Relaxed structures: ZrTaGaC

The Zr and Ta atoms of ZrTaGaC were arranged in different patterns on the sites that they share. All patterns used one cell of 16 atoms with 8 of these sites, and the atoms and the lattice relaxed.

ZrTaGaC (P-3m1), P-3m1 order with 0% unlike pairs, relaxed in r2SCAN (VASP):
{"group": "P-3m1", "cell": {"a": 3.224, "c": 13.787}, "sites": [["C", "1a", 0, 0, 0], ["C", "1b", 0, 0, 0.5], ["Ga", "2d", "1/3", "2/3", 0.2588], ["Ta", "2d", "1/3", "2/3", 0.5857], ["Zr", "2d", "1/3", "2/3", 0.9059]]}

ZrTaGaC (P-3m1), P-3m1 order with 0% unlike pairs, relaxed in PBEsol (VASP):
{"group": "P-3m1", "cell": {"a": 3.197, "c": 13.748}, "sites": [["C", "1a", 0, 0, 0], ["C", "1b", 0, 0, 0.5], ["Ga", "2d", "1/3", "2/3", 0.7417], ["Ta", "2d", "1/3", "2/3", 0.4143], ["Zr", "2d", "1/3", "2/3", 0.0938]]}

ZrTaGaC (P63mc), relaxed in r2SCAN (VASP):
{"group": "P6_3mc", "cell": {"a": 3.2, "c": 13.911}, "sites": [["C", "2a", 0, 0, 0.0062], ["Ga", "2b", "1/3", "2/3", 0.2451], ["Ta", "2b", "1/3", "2/3", 0.5901], ["Zr", "2b", "1/3", "2/3", 0.9087]]}

ZrTaGaC (P63mc), relaxed in PBEsol (VASP):
{"group": "P6_3mc", "cell": {"a": 3.175, "c": 13.864}, "sites": [["C", "2a", 0, 0, 0.0056], ["Ga", "2b", "1/3", "2/3", 0.7454], ["Ta", "2b", "1/3", "2/3", 0.0899], ["Zr", "2b", "1/3", "2/3", 0.4091]]}

ZrTaGaC (P-3m1), P-3m1 order with 17% unlike pairs, relaxed in r2SCAN (VASP):
{"group": "P-3m1", "cell": {"a": 3.21, "c": 27.73}, "sites": [["C", "1a", 0, 0, 0], ["C", "1b", 0, 0, 0.5], ["C", "2c", 0, 0, 0.2506], ["Ga", "2d", "1/3", "2/3", 0.1199], ["Ga", "2d", "1/3", "2/3", 0.6295], ["Ta", "2d", "1/3", "2/3", 0.2925], ["Ta", "2d", "1/3", "2/3", 0.957], ["Zr", "2d", "1/3", "2/3", 0.4531], ["Zr", "2d", "1/3", "2/3", 0.7983]]}

ZrTaGaC (P-3m1), P-3m1 order with 17% unlike pairs, relaxed in PBEsol (VASP):
{"group": "P-3m1", "cell": {"a": 3.184, "c": 27.643}, "sites": [["C", "1a", 0, 0, 0], ["C", "1b", 0, 0, 0.5], ["C", "2c", 0, 0, 0.2504], ["Ga", "2d", "1/3", "2/3", 0.1202], ["Ga", "2d", "1/3", "2/3", 0.6293], ["Ta", "2d", "1/3", "2/3", 0.2925], ["Ta", "2d", "1/3", "2/3", 0.957], ["Zr", "2d", "1/3", "2/3", 0.4532], ["Zr", "2d", "1/3", "2/3", 0.798]]}

ZrTaGaC (P-6m2), relaxed in PBEsol (VASP):
{"group": "P-6m2", "cell": {"a": 3.205, "c": 27.425}, "sites": [["C", "2g", 0, 0, 0.1307], ["C", "2g", 0, 0, 0.3809], ["Ga", "1e", "2/3", "1/3", 0], ["Ga", "1f", "2/3", "1/3", 0.5], ["Ga", "2h", "1/3", "2/3", 0.2602], ["Ta", "2h", "1/3", "2/3", 0.4238], ["Ta", "2i", "2/3", "1/3", 0.3384], ["Zr", "2h", "1/3", "2/3", 0.0842], ["Zr", "2i", "2/3", "1/3", 0.1778]]}
